Relaxed crystal structures

Cs2TaNiSe4 (C2/c), relaxed in r2SCAN+rVV10:
{"group": "C2/c", "cell": {"a": 14.304, "b": 5.765, "c": 14.428, "beta": 118.52}, "sites": [["Cs", "8f", 0.1806, 0.1413, 0.1059], ["Ni", "4e", 0, 0.3889, 0.25], ["Ta", "4e", 0, 0.894, 0.25], ["Se", "8f", 0.0438, 0.3582, 0.6431], ["Se", "8f", 0.1465, 0.144, 0.3598]]}

Cs2TaNiTe4 (C2/c), relaxed in r2SCAN+rVV10:
{"group": "C2/c", "cell": {"a": 15.122, "b": 6.092, "c": 14.873, "beta": 116.5}, "sites": [["Cs", "8f", 0.1848, 0.1621, 0.1079], ["Ni", "4e", 0, 0.4033, 0.25], ["Ta", "4e", 0, 0.9174, 0.25], ["Te", "8f", 0.0474, 0.3423, 0.6383], ["Te", "8f", 0.1474, 0.1705, 0.3634]]}

Cs2TaNiS4 (C2/c), relaxed in r2SCAN+rVV10:
{"group": "C2/c", "cell": {"a": 13.857, "b": 5.581, "c": 14.086, "beta": 118.84}, "sites": [["Cs", "8f", 0.1789, 0.1378, 0.1035], ["Ni", "4e", 0, 0.3879, 0.25], ["Ta", "4e", 0, 0.8909, 0.25], ["S", "8f", 0.043, 0.3603, 0.6476], ["S", "8f", 0.1426, 0.14, 0.356]]}

Rb2TaNiS4 (C2/c), relaxed in r2SCAN+rVV10:
{"group": "C2/c", "cell": {"a": 13.246, "b": 5.547, "c": 13.562, "beta": 119.03}, "sites": [["Rb", "8f", 0.1796, 0.13, 0.1053], ["Ni", "4e", 0, 0.3806, 0.25], ["Ta", "4e", 0, 0.8829, 0.25], ["S", "8f", 0.0436, 0.3676, 0.6421], ["S", "8f", 0.1507, 0.1319, 0.3591]]}

Rb2TaNiSe4 (C2/c), relaxed in r2SCAN+rVV10:
{"group": "C2/c", "cell": {"a": 13.678, "b": 5.727, "c": 14.01, "beta": 118.88}, "sites": [["Rb", "8f", 0.1806, 0.1303, 0.1072], ["Ni", "4e", 0, 0.3783, 0.25], ["Ta", "4e", 0, 0.8829, 0.25], ["Se", "8f", 0.0441, 0.3687, 0.6383], ["Se", "8f", 0.1552, 0.1327, 0.3622]]}

Na2TaNiSe4 (C2/c), relaxed in r2SCAN+rVV10:
{"group": "C2/c", "cell": {"a": 12.73, "b": 5.659, "c": 13.501, "beta": 122.36}, "sites": [["Na", "8f", 0.2072, 0.2191, 0.1346], ["Ni", "4e", 0, 0.4868, 0.25], ["Ta", "4e", 0, 0.9918, 0.25], ["Se", "8f", -0.0005, 0.2635, 0.6069], ["Se", "8f", 0.182, 0.2391, 0.3406]]}

K2TaNiSe4 (C2/c), relaxed in r2SCAN+rVV10:
{"group": "C2/c", "cell": {"a": 13.285, "b": 5.692, "c": 13.667, "beta": 118.97}, "sites": [["K", "8f", 0.1817, 0.1295, 0.1087], ["Ni", "4e", 0, 0.3794, 0.25], ["Ta", "4e", 0, 0.8833, 0.25], ["Se", "8f", 0.0448, 0.3678, 0.6346], ["Se", "8f", 0.161, 0.1327, 0.3638]]}
